Relaxed point defects in PtPb (P63/mmc)

Each is one defect in a periodic cell, named by the atoms that it adds and removes. Nearby atoms may have rearranged, and its site needn't be the most stable one. Unless it was free, the lattice is the bulk crystal's, which may come from another functional.

One Pt vacancy (Pb24Pt23), relaxed in r2SCAN:
47
Lattice="8.645 0 -5.517 -4.3225 7.4868 -5.517 4.3225 7.4868 5.517" pbc="T T T"
Pt 4.323 7.487 -8.26
Pb 4.338 4.976 -6.864
Pb 2.14 8.728 -6.864
Pb 6.489 8.756 -6.864
Pt 2.161 3.743 -5.517
Pt 6.513 3.663 -5.518
Pt -0.084 7.502 -5.518
Pt 4.323 7.487 -5.494
Pt 6.539 11.296 -5.518
Pb 8.637 2.406 -4.123
Pb 4.332 2.482 -4.128
Pb 2.137 6.249 -4.147
Pb 6.488 6.213 -4.147
Pb -2.235 6.291 -4.123
Pb -0.017 9.981 -4.128
Pb 4.343 9.999 -4.147
Pb 8.652 9.997 -4.128
Pb 6.566 13.764 -4.123
Pt 4.323 0 -2.759
Pt -2.161 3.743 -2.759
Pt 2.169 3.721 -2.764
Pt 6.507 3.739 -2.753
Pt -0.015 7.469 -2.753
Pt 4.323 7.487 -2.759
Pt 8.66 7.505 -2.764
Pt 2.138 11.234 -2.764
Pt 6.476 11.253 -2.753
Pb 2.079 1.21 -1.394
Pb -0.007 4.976 -1.389
Pb 4.302 4.975 -1.37
Pb 8.662 4.992 -1.389
Pb 6.508 8.725 -1.37
Pb 10.88 8.682 -1.394
Pb 2.157 8.761 -1.37
Pb 4.313 12.492 -1.389
Pb 0.008 12.568 -1.394
Pt 2.106 3.678 0.001
Pt 6.484 3.743 0
Pt 0 7.487 0
Pt 4.323 7.487 -0.023
Pt 8.729 7.472 0.001
Pt 2.132 11.311 0.001
Pb 2.156 6.218 1.347
Pb 6.505 6.245 1.347
Pb 4.307 9.997 1.347
Pt 4.323 7.487 2.743
Pt 2.161 3.743 2.759

One Pb vacancy (Pb23Pt24), relaxed in r2SCAN:
47
Lattice="8.645 0 -5.517 -4.3225 7.4868 -5.517 4.3225 7.4868 5.517" pbc="T T T"
Pt 4.31 7.417 -8.31
Pb 2.211 8.772 -6.999
Pb 6.426 8.759 -6.999
Pb 4.322 4.991 -6.896
Pt 6.417 3.768 -5.482
Pt 0.031 7.509 -5.526
Pt 4.314 7.503 -5.527
Pt 8.611 7.502 -5.526
Pt 2.179 11.229 -5.527
Pt 6.474 11.215 -5.527
Pt 8.657 14.903 -5.482
Pb 4.297 2.482 -4.13
Pb -2.136 6.224 -4.13
Pb 2.159 6.24 -4.138
Pb 6.483 6.268 -4.146
Pb 0.026 9.968 -4.146
Pb 4.323 9.982 -4.146
Pb 8.645 9.98 -4.138
Pb 6.459 13.71 -4.146
Pt 6.429 3.789 -2.793
Pt 4.322 7.494 -2.755
Pt 2.167 11.227 -2.755
Pt 6.478 11.227 -2.755
Pt 4.292 0.022 -2.749
Pt -2.151 3.728 -2.749
Pt 2.143 3.742 -2.749
Pt -0.004 7.449 -2.749
Pt 8.679 7.502 -2.749
Pb 8.652 4.929 -1.482
Pb 4.323 4.992 -1.379
Pb 2.149 8.727 -1.379
Pb 6.496 8.727 -1.379
Pb 0 12.478 -1.379
Pb 4.323 12.493 -1.379
Pb 2.111 1.285 -1.276
Pb -0.007 4.929 -1.276
Pb 10.864 8.759 -1.276
Pt 2.216 3.789 0.035
Pt 8.649 7.449 -0.009
Pt 4.323 7.494 -0.004
Pt 2.167 11.227 -0.004
Pt 6.478 11.227 -0.004
Pb 6.486 6.24 1.379
Pb 2.162 6.268 1.387
Pb 4.323 9.982 1.388
Pt 2.228 3.768 2.724
Pt 4.331 7.503 2.768
